Relaxed crystal structures

TiNI (Pmmn), relaxed in r2SCAN+D3:
{"group": "Pmmn", "origin": 2, "cell": {"a": 3.517, "b": 3.925, "c": 9.029}, "sites": [["Ti", "2a", 0.25, 0.25, 0.0778], ["N", "2b", 0.25, 0.75, 0.0341], ["I", "2b", 0.25, 0.75, 0.6797]]}

ZrNCl (R-3m), relaxed in r2SCAN+D3:
{"group": "R-3m", "cell": {"a": 3.603, "c": 27.639}, "sites": [["Zr", "6c", 0, 0, 0.1193], ["N", "6c", 0, 0, 0.1976], ["Cl", "6c", 0, 0, 0.3876]]}

TiNF (Pmmn), relaxed in r2SCAN+D3:
{"group": "Pmmn", "origin": 2, "cell": {"a": 3.048, "b": 3.924, "c": 5.689}, "sites": [["Ti", "2a", 0.25, 0.25, 0.1435], ["N", "2b", 0.25, 0.75, 0.0818], ["F", "2b", 0.25, 0.75, 0.6232]]}

CuNCl (C2/m), relaxed in r2SCAN+D3:
{"group": "C2/m", "cell": {"a": 14.084, "b": 3.64, "c": 5.088, "beta": 122.43}, "sites": [["Cu", "4i", 0.1437, 0, 0.8914], ["N", "4i", 0.0334, 0, 0.9728], ["Cl", "4i", 0.3324, 0, 0.3505]]}

CuNCl (P3m1), relaxed in r2SCAN+D3:
{"group": "P3m1", "cell": {"a": 3.78, "c": 9.351}, "sites": [["Cl", "1a", 0, 0, 0.1], ["Cu", "1b", "1/3", "2/3", 0.1451], ["Cl", "1b", "1/3", "2/3", 0.4244], ["Cu", "1c", "2/3", "1/3", 0.5152], ["N", "1c", "2/3", "1/3", 0.7147], ["N", "1c", "2/3", "1/3", 0.8328]]}

CuNCl (P-3m1), relaxed in r2SCAN+D3:
{"group": "P-3m1", "cell": {"a": 3.628, "c": 9.736}, "sites": [["Cu", "2c", 0, 0, 0.2445], ["N", "2c", 0, 0, 0.0576], ["Cl", "2d", "1/3", "2/3", 0.3457]]}

CuNBr (P-3m1), relaxed in r2SCAN+D3:
{"group": "P-3m1", "cell": {"a": 3.83, "c": 10.059}, "sites": [["Cu", "2c", 0, 0, 0.2372], ["N", "2c", 0, 0, 0.0557], ["Br", "2d", "1/3", "2/3", 0.3407]]}

CuNI (P-3m1), relaxed in r2SCAN+D3:
{"group": "P-3m1", "cell": {"a": 4.143, "c": 10.373}, "sites": [["Cu", "2c", 0, 0, 0.2325], ["N", "2c", 0, 0, 0.0539], ["I", "2d", "1/3", "2/3", 0.331]]}

CuBr (F-43m), relaxed in r2SCAN+D3:
{"group": "F-43m", "cell": {"a": 5.617}, "sites": [["Cu", "4a", 0, 0, 0], ["Br", "4c", 0.25, 0.25, 0.25]]}

ZrNBr (R-3m), relaxed in r2SCAN+D3:
{"group": "R-3m", "cell": {"a": 3.64, "c": 29.329}, "sites": [["Zr", "6c", 0, 0, 0.1224], ["N", "6c", 0, 0, 0.1961], ["Br", "6c", 0, 0, 0.3884]]}

Cu3Cl4 (P-43m), relaxed in r2SCAN+D3:
{"group": "P-43m", "cell": {"a": 5.217}, "sites": [["Cu", "3c", 0, 0.5, 0.5], ["Cl", "4e", 0.2439, 0.2439, 0.2439]]}
